Relaxed structures: P3121 Te(10-10) on P4/nmm LaSF(001)

4 cells of Te(10-10) on 6 of LaSF(001), with [0001] along [110]; the film is strained by −4.0% and −4.1% in the plane and +6.4% along its normal. The learned potential PET-MAD placed the film on the substrate, for up to three pairs of terminations. DFT then relaxed up to 6 Å on each side of the interface, with the rest of the substrate held and the rest of the film rigid, and the same atoms of each slab alone.

The interface (F36La36S36Te72), relaxed in r2SCAN+rVV10:
180
Lattice="4.0386 4.0386 0 -12.1158 12.1158 0 0 0 60.48" pbc="T T F"
S -2.017 4.04 7.918
S 2.022 4.04 7.918
S -6.056 8.078 7.918
S -2.017 8.078 7.918
S -10.094 12.117 7.918
S -6.056 12.117 7.918
La 0.004 2.014 8.813
La -4.034 6.053 8.813
La 0.004 6.053 8.813
La -8.073 10.092 8.813
La -4.034 10.092 8.813
La -8.073 14.13 8.813
F -4.033 4.034 10.431
F 0.006 4.034 10.431
F -2.017 6.054 10.428
F 2.022 6.054 10.428
F -8.072 8.072 10.431
F -4.033 8.072 10.431
F -6.055 10.093 10.428
F -2.017 10.093 10.428
F -12.11 12.111 10.431
F -8.072 12.111 10.431
F -10.094 14.131 10.428
F -6.055 14.131 10.428
La -2.017 4.037 12.035
La 2.022 4.037 12.035
La -6.056 8.076 12.035
La -2.017 8.076 12.035
La -10.094 12.114 12.035
La -6.056 12.114 12.035
S 0 2.019 12.858
S -4.039 6.058 12.858
S 0 6.058 12.858
S -8.077 10.097 12.858
S -4.039 10.097 12.858
S -8.077 14.135 12.858
S -2.019 4.039 14.964
S 2.019 4.039 14.964
S -6.058 8.077 14.964
S -2.019 8.077 14.964
S -10.097 12.116 14.964
S -6.058 12.116 14.964
La 0 2.019 15.786
La -4.039 6.058 15.786
La 0 6.058 15.786
La -8.077 10.097 15.786
La -4.039 10.097 15.786
La -8.077 14.135 15.786
F 0 0 17.377
F -2.019 2.019 17.377
F 2.019 2.019 17.377
F -4.039 4.039 17.377
F 0 4.039 17.377
F -6.058 6.058 17.377
F -2.019 6.058 17.377
F -8.077 8.077 17.377
F -4.039 8.077 17.377
F -10.096 10.096 17.377
F -6.058 10.097 17.377
F -8.077 12.116 17.377
La -2.019 4.039 18.968
La 2.019 4.039 18.968
La -6.058 8.077 18.968
La -2.019 8.077 18.968
La -10.097 12.116 18.968
La -6.058 12.116 18.968
S 0 2.019 19.791
S -4.039 6.058 19.791
S 0 6.058 19.791
S -8.077 10.097 19.791
S -4.039 10.097 19.791
S -8.077 14.135 19.791
S -2.019 4.039 21.896
S 2.019 4.039 21.896
S -6.058 8.077 21.896
S -2.019 8.077 21.896
S -10.097 12.116 21.896
S -6.058 12.116 21.896
La -0.002 2.016 22.731
La -4.034 6.057 22.724
La 0.004 6.052 22.709
La -8.077 10.096 22.723
La -4.041 10.101 22.708
La -8.079 14.134 22.71
F -0.007 4.049 24.322
F -1.994 6.049 24.307
F 1.999 6.055 24.324
F -4.037 8.095 24.299
F 0.009 8.058 24.32
F -6.045 10.096 24.309
F -2.027 10.097 24.31
F -8.068 12.121 24.299
F -4.039 12.106 24.314
F -10.09 14.139 24.291
F -6.064 14.121 24.31
F -8.09 16.139 24.297
La -2.011 4.016 25.93
La 2.01 4.02 25.903
La -6.062 8.077 25.912
La -2.016 8.07 25.857
La -10.106 12.106 25.891
La -6.067 12.11 25.892
S 0.024 1.996 26.729
S -4.009 6.086 26.714
S -8.062 10.119 26.733
S -0.02 6.047 26.843
S -4.045 10.088 26.799
S -8.111 14.121 26.76
Te -10.828 11.528 29.255
Te -7.587 8.136 29.374
Te -2.149 2.612 29.581
Te -4.905 5.287 29.938
Te 2.096 3.816 30.191
Te -6.793 12.796 30.213
Te -3.875 9.677 30.743
Te -1.035 6.669 30.915
Te -9.435 12.86 31.252
Te -6.681 9.813 31.418
Te -0.415 3.53 31.527
Te -3.68 6.684 32.051
Te -3.552 3.735 33.743
Te -0.502 0.701 33.755
Te -6.664 6.827 33.761
Te -9.647 9.824 33.787
Te 0.308 5.152 34.828
Te -2.721 8.181 34.828
Te -5.75 11.21 34.828
Te -8.779 14.239 34.828
Te 0.723 2.039 35.899
Te -2.306 5.068 35.899
Te -5.335 8.097 35.899
Te -8.364 11.126 35.899
Te -2.131 2.226 37.88
Te -5.16 5.255 37.88
Te -8.189 8.284 37.88
Te -11.218 11.313 37.88
Te 1.823 3.638 38.945
Te -1.206 6.667 38.945
Te -4.235 9.696 38.945
Te -7.264 12.725 38.945
Te -0.792 3.553 40.015
Te -3.821 6.582 40.015
Te -6.85 9.611 40.015
Te -9.879 12.64 40.015
Te -0.616 0.712 41.997
Te -3.645 3.741 41.997
Te -6.674 6.77 41.997
Te -9.703 9.798 41.997
Te 0.308 5.152 43.062
Te -2.721 8.181 43.062
Te -5.75 11.21 43.062
Te -8.779 14.239 43.062
Te 0.723 2.039 44.132
Te -2.306 5.068 44.132
Te -5.335 8.097 44.132
Te -8.364 11.126 44.132
Te -2.131 2.226 46.114
Te -5.16 5.255 46.114
Te -8.189 8.284 46.114
Te -11.218 11.313 46.114
Te 1.823 3.638 47.179
Te -1.206 6.667 47.179
Te -4.235 9.696 47.179
Te -7.264 12.725 47.179
Te -0.818 3.496 48.262
Te -3.847 6.525 48.262
Te -6.876 9.554 48.262
Te -9.905 12.583 48.262
Te 3.226 4.486 50.358
Te 0.197 7.515 50.358
Te -2.832 10.544 50.358
Te -5.861 13.572 50.358
Te 0.101 4.875 51.496
Te -2.928 7.904 51.496
Te -5.957 10.933 51.496
Te -8.986 13.962 51.496
Te 0.494 1.7 52.498
Te -2.535 4.729 52.498
Te -5.564 7.758 52.498
Te -8.593 10.787 52.498

The strained slab of P3121 Te(10-10) alone (Te72), relaxed in r2SCAN+rVV10:
72
Lattice="4.0386 4.0386 0 -12.1158 12.1158 0 0 0 36" pbc="T T F"
Te -1.888 2.413 6.564
Te -4.917 5.442 6.564
Te -7.946 8.471 6.564
Te -10.975 11.5 6.564
Te 2.008 3.813 7.582
Te -1.021 6.843 7.583
Te -4.05 9.871 7.582
Te -7.079 12.9 7.582
Te -0.63 3.721 8.662
Te -3.659 6.75 8.662
Te -6.688 9.779 8.662
Te -9.717 12.808 8.662
Te -0.627 0.738 10.757
Te -3.656 3.767 10.757
Te -6.685 6.796 10.757
Te -9.714 9.825 10.757
Te 0.225 5.157 11.825
Te -2.804 8.186 11.825
Te -5.833 11.215 11.825
Te -8.862 14.244 11.825
Te 0.639 2.044 12.895
Te -2.39 5.073 12.895
Te -5.419 8.101 12.895
Te -8.448 11.13 12.895
Te -2.215 2.231 14.877
Te -5.243 5.26 14.877
Te -8.272 8.289 14.877
Te -11.301 11.318 14.877
Te 1.739 3.643 15.941
Te -1.29 6.672 15.941
Te -4.319 9.701 15.941
Te -7.348 12.729 15.941
Te -0.875 3.558 17.012
Te -3.904 6.587 17.012
Te -6.933 9.616 17.012
Te -9.962 12.645 17.012
Te -0.7 0.716 18.994
Te -3.729 3.745 18.994
Te -6.758 6.774 18.994
Te -9.787 9.803 18.994
Te 0.225 5.157 20.058
Te -2.804 8.186 20.058
Te -5.833 11.215 20.058
Te -8.862 14.244 20.058
Te 0.639 2.044 21.129
Te -2.39 5.073 21.129
Te -5.419 8.101 21.129
Te -8.448 11.13 21.129
Te -2.215 2.231 23.11
Te -5.243 5.26 23.11
Te -8.272 8.289 23.11
Te -11.301 11.318 23.11
Te 1.739 3.643 24.175
Te -1.29 6.672 24.175
Te -4.319 9.701 24.175
Te -7.348 12.729 24.175
Te -0.902 3.501 25.258
Te -3.93 6.53 25.258
Te -6.959 9.559 25.258
Te -9.988 12.588 25.258
Te 3.143 4.49 27.355
Te 0.114 7.519 27.355
Te -2.915 10.548 27.355
Te -5.944 13.577 27.355
Te 0.017 4.88 28.492
Te -3.011 7.909 28.492
Te -6.04 10.938 28.492
Te -9.069 13.967 28.492
Te 0.41 1.705 29.494
Te -2.619 4.734 29.494
Te -5.648 7.763 29.494
Te -8.677 10.791 29.494
